Relaxed structures: P-3m1 SrMg2Sb2(10-11) on I4/mmm Ca4P2O(001)

2 cells of SrMg2Sb2(10-11) on 4 of Ca4P2O(001), with [1-210] along [010]; the film is strained by +1.6% and −4.9% in the plane and +0.9% along its normal. The learned potential PET-MAD placed the film on the substrate, for up to three pairs of terminations. DFT then relaxed up to 6 Å on each side of the interface, with the rest of the substrate held and the rest of the film rigid, and the same atoms of each slab alone.

The interface (48 Ca, 28 Mg, 12 O, 24 P, 28 Sb and 14 Sr atoms), relaxed in r2SCAN+rVV10:
154
Lattice="4.4829 0 0 0 17.9317 0 0 0 60.48" pbc="T T F"
Ca 0.003 0.005 7.356
Ca 0.003 4.488 7.356
Ca 0.003 8.971 7.356
Ca 0.003 13.454 7.356
P 2.236 2.239 7.805
P 2.236 6.722 7.805
P 2.236 11.205 7.805
P 2.236 15.688 7.805
O 4.482 -0.002 9.826
O 4.482 4.481 9.826
O 4.482 8.964 9.826
O 4.482 13.447 9.826
Ca 2.239 -0.001 9.867
Ca 4.48 2.241 9.869
Ca 2.239 4.482 9.867
Ca 4.48 6.724 9.869
Ca 2.239 8.965 9.867
Ca 4.48 11.207 9.869
Ca 2.239 13.448 9.867
Ca 4.48 15.69 9.869
P 2.241 2.241 11.926
P 2.241 6.724 11.926
P 2.241 11.207 11.926
P 2.241 15.69 11.926
Ca 0 0 12.485
Ca 0 4.483 12.485
Ca 0 8.966 12.485
Ca 0 13.449 12.485
Ca 2.241 2.241 14.789
Ca 2.241 6.724 14.789
Ca 2.241 11.207 14.789
Ca 2.241 15.69 14.789
P 0 0 15.348
P 0 4.483 15.348
P 0 8.966 15.348
P 0 13.449 15.348
Ca 2.241 0 17.389
Ca 0 2.241 17.389
O 2.241 2.241 17.389
Ca 2.241 4.483 17.389
Ca 0 6.724 17.389
O 2.241 6.724 17.389
Ca 2.241 8.966 17.389
Ca 0 11.207 17.389
O 2.241 11.207 17.389
Ca 2.241 13.449 17.389
Ca 0 15.69 17.389
O 2.241 15.69 17.389
P 0 0 19.43
P 0 4.483 19.43
P 0 8.966 19.43
P 0 13.449 19.43
Ca 2.241 2.241 19.989
Ca 2.241 6.724 19.989
Ca 2.241 11.207 19.989
Ca 2.241 15.69 19.989
Ca 0 0 22.293
Ca 0 4.483 22.293
Ca 0 8.966 22.293
Ca 0 13.449 22.293
P 2.241 2.241 22.852
P 2.241 6.724 22.852
P 2.241 11.207 22.852
P 2.241 15.69 22.852
Ca 0.048 2.232 24.898
O 0.091 4.488 24.873
Ca 2.33 4.489 24.851
Ca 0.048 6.735 24.872
O 0.015 8.961 24.864
Ca 2.256 8.955 24.918
Ca 4.438 11.197 24.895
Ca 2.155 13.454 24.85
O 4.394 13.453 24.872
Ca 4.437 15.7 24.873
Ca 2.228 17.921 24.92
O 4.47 17.927 24.873
P 2.368 2.244 26.88
P 2.117 11.208 26.88
P 2.409 6.718 26.975
P 2.078 15.682 26.975
Ca 0.29 4.568 27.367
Ca 4.198 13.531 27.366
Ca 4.393 17.853 27.549
Ca 0.095 8.888 27.554
Mg 2.927 2.519 29.366
Mg 1.566 11.485 29.366
Sb 0.758 4.005 30.342
Sb 3.735 12.971 30.342
Sr 3.063 6.476 30.413
Sr 1.432 15.443 30.408
Sb 1.044 8.963 30.647
Sb 3.452 17.929 30.645
Mg 1.113 1.431 31.636
Mg 3.382 10.397 31.637
Mg 1.04 4.522 33.092
Mg 3.455 13.488 33.092
Sb 3.296 6.026 33.856
Sb 1.2 14.991 33.855
Sr 1.092 8.467 34.123
Sr 3.404 17.433 34.122
Sb 1.127 1.958 34.416
Sb 3.369 10.924 34.416
Mg 3.368 3.464 35.241
Mg 1.126 12.43 35.241
Mg 3.37 6.44 36.698
Mg 1.128 15.406 36.698
Sb 1.128 7.945 37.52
Sb 3.37 16.911 37.52
Sr 1.128 1.425 37.793
Sr 3.369 10.391 37.793
Sb 3.369 3.876 38.07
Sb 1.127 12.842 38.07
Mg 1.126 5.382 38.895
Mg 3.368 14.348 38.895
Mg 1.128 8.359 40.351
Mg 3.37 17.325 40.351
Sb 1.128 0.897 41.173
Sb 3.37 9.863 41.173
Sr 3.369 3.344 41.447
Sr 1.128 12.309 41.447
Sb 1.127 5.794 41.723
Sb 3.369 14.76 41.723
Mg 3.368 7.301 42.548
Mg 1.126 16.266 42.548
Mg 1.128 1.311 44.005
Mg 3.37 10.277 44.005
Sb 3.37 2.816 44.827
Sb 1.128 11.782 44.827
Sr 1.128 5.262 45.1
Sr 3.369 14.228 45.1
Sb 3.369 7.712 45.377
Sb 1.127 16.678 45.377
Mg 3.368 0.253 46.202
Mg 1.126 9.219 46.202
Mg 3.37 3.229 47.658
Mg 1.128 12.195 47.658
Sb 1.128 4.734 48.481
Sb 3.37 13.7 48.481
Sr 3.37 7.17 48.766
Sr 1.129 16.136 48.766
Sb 3.369 0.681 49.035
Sb 1.128 9.647 49.035
Mg 1.129 2.212 49.871
Mg 3.371 11.177 49.871
Mg 1.134 5.278 51.269
Mg 3.376 14.243 51.269
Sb 3.375 6.711 52.206
Sb 1.134 15.677 52.206
Sr 3.376 0.151 52.338
Sr 1.134 9.117 52.338
Sb 1.135 2.607 52.719
Sb 3.377 11.573 52.719
Mg 3.376 4.112 53.166
Mg 1.135 13.078 53.166

The strained slab of P-3m1 SrMg2Sb2(10-11) alone (28 Mg, 28 Sb and 14 Sr atoms), relaxed in r2SCAN+rVV10:
70
Lattice="4.4829 0 0 0 17.9317 0 0 0 38.4" pbc="T T F"
Mg 3.37 2.575 7.481
Mg 1.128 11.541 7.481
Sb 1.129 4.084 7.93
Sb 3.37 13.05 7.93
Sr 3.372 6.538 8.309
Sr 1.13 15.504 8.309
Sb 1.129 8.947 8.445
Sb 3.371 17.913 8.445
Mg 1.13 1.409 9.383
Mg 3.371 10.375 9.383
Mg 1.13 4.475 10.78
Mg 3.372 13.441 10.78
Sb 3.37 6.006 11.618
Sb 1.128 14.972 11.618
Sr 1.129 8.478 11.883
Sr 3.37 17.444 11.883
Sb 1.128 1.951 12.169
Sb 3.37 10.917 12.169
Mg 3.369 3.457 12.994
Mg 1.127 12.423 12.994
Mg 3.371 6.434 14.451
Mg 1.13 15.4 14.451
Sb 1.129 7.938 15.273
Sb 3.371 16.904 15.273
Sr 1.129 1.419 15.546
Sr 3.371 10.384 15.546
Sb 3.37 3.869 15.823
Sb 1.128 12.835 15.823
Mg 1.127 5.376 16.648
Mg 3.369 14.341 16.648
Mg 1.13 8.352 18.104
Mg 3.371 17.318 18.104
Sb 1.129 0.891 18.927
Sb 3.371 9.857 18.927
Sr 3.371 3.337 19.2
Sr 1.129 12.303 19.2
Sb 1.128 5.788 19.477
Sb 3.37 14.753 19.477
Mg 3.369 7.294 20.301
Mg 1.127 16.26 20.301
Mg 1.13 1.304 21.758
Mg 3.371 10.27 21.758
Sb 3.371 2.809 22.58
Sb 1.129 11.775 22.58
Sr 1.129 5.255 22.854
Sr 3.371 14.221 22.854
Sb 3.37 7.706 23.13
Sb 1.128 16.672 23.13
Mg 3.369 0.246 23.955
Mg 1.127 9.212 23.955
Mg 3.371 3.223 25.411
Mg 1.13 12.189 25.411
Sb 1.129 4.727 26.234
Sb 3.371 13.693 26.234
Sr 3.371 7.163 26.519
Sr 1.13 16.129 26.519
Sb 3.371 0.675 26.788
Sb 1.129 9.641 26.788
Mg 1.131 2.205 27.624
Mg 3.372 11.171 27.624
Mg 1.135 5.271 29.022
Mg 3.377 14.237 29.022
Sb 3.376 6.704 29.959
Sb 1.135 15.67 29.959
Sr 3.377 0.144 30.091
Sr 1.136 9.11 30.091
Sb 1.136 2.6 30.472
Sb 3.378 11.566 30.472
Mg 3.377 4.105 30.919
Mg 1.136 13.071 30.919
